Monoclinic La2TlO4F from first principles

This crystal was derived from Bi2InO4F (C2/m; itself a constructed crystal) by replacing In by Tl, then replacing Bi by La.

The geometry is from PBEsol (our DFT code, 420 eV cutoff) under symmetry constraints. Single-point runs followed with the hybrid HSE06 (VASP). Values from the machine-learned potential SevenNet-0 and r2SCAN (our DFT code) follow a separate relaxation.

Computing times, on virtual CPUs of a shared AMD EPYC server
Method | k-points | One run
PBEsol (our DFT code) | 8×8×4 | 45 s on 1 CPU
r2SCAN (our DFT code) | 8×8×4 | 38 s on 1 CPU
mTASK (VASP) | 8×8×4 | not given
B3PW91 (VASP) | 4×4×2 | not given
HSE06 (VASP) | 4×4×2 | not given
SevenNet-0 | n/a | under 1 s on 1 CPU
One run is the wall time to compute the 8-atom cell from scratch, at fixed geometry with those k-points, plus any analysis of its bands, orbitals and charges, which differs between methods.

Spin-orbit coupling is left out of the properties listed below, though the crystal holds Tl.

The crystal is monoclinic (C2/m). Its primitive cell in extended XYZ format, in Å:
8
Lattice="5.3171 -1.7572 0.0987 5.3171 1.7572 0.0987 -2.7414 0 6.1645" pbc="T T T"
O 0.921 0 2.033
O 6.971 0 4.329
O 3.764 0 0.476
O 4.129 0 5.886
F 3.946 0 3.181
Tl 0 0 0
La 0.054 0 4.352
La 7.838 0 2.01

La has 2 F at 2.59 and 6 O at 2.38 to 2.59 Å; Tl has 6 O at 2.23 to 2.38 Å.

Property | PBEsol | HSE06 | SevenNet-0 | r2SCAN
Band gap (eV) | 1.60 | 2.89 | n/a | 2.02
Formation energy (eV/atom) | −2.678 | n/a | −2.667 | −2.868
Volume per atom (Å³) | 14.52 | n/a | 15.11 | 14.81
Mean static permittivity | 24.4 | n/a | n/a | 23.9
Bulk modulus (GPa) | 120 | n/a | 99 | 120
Harmonic-mean electron mass (m_e) | 0.334 | n/a | n/a | 0.366
Harmonic-mean hole mass (m_e) | 1.76 | n/a | n/a | n/a

In PBEsol the gap is indirect; the valence edge is mainly O p; the conduction edge is mainly Tl s and O p.

At 0 K, PBEsol finds no imaginary vibration at the zone centre.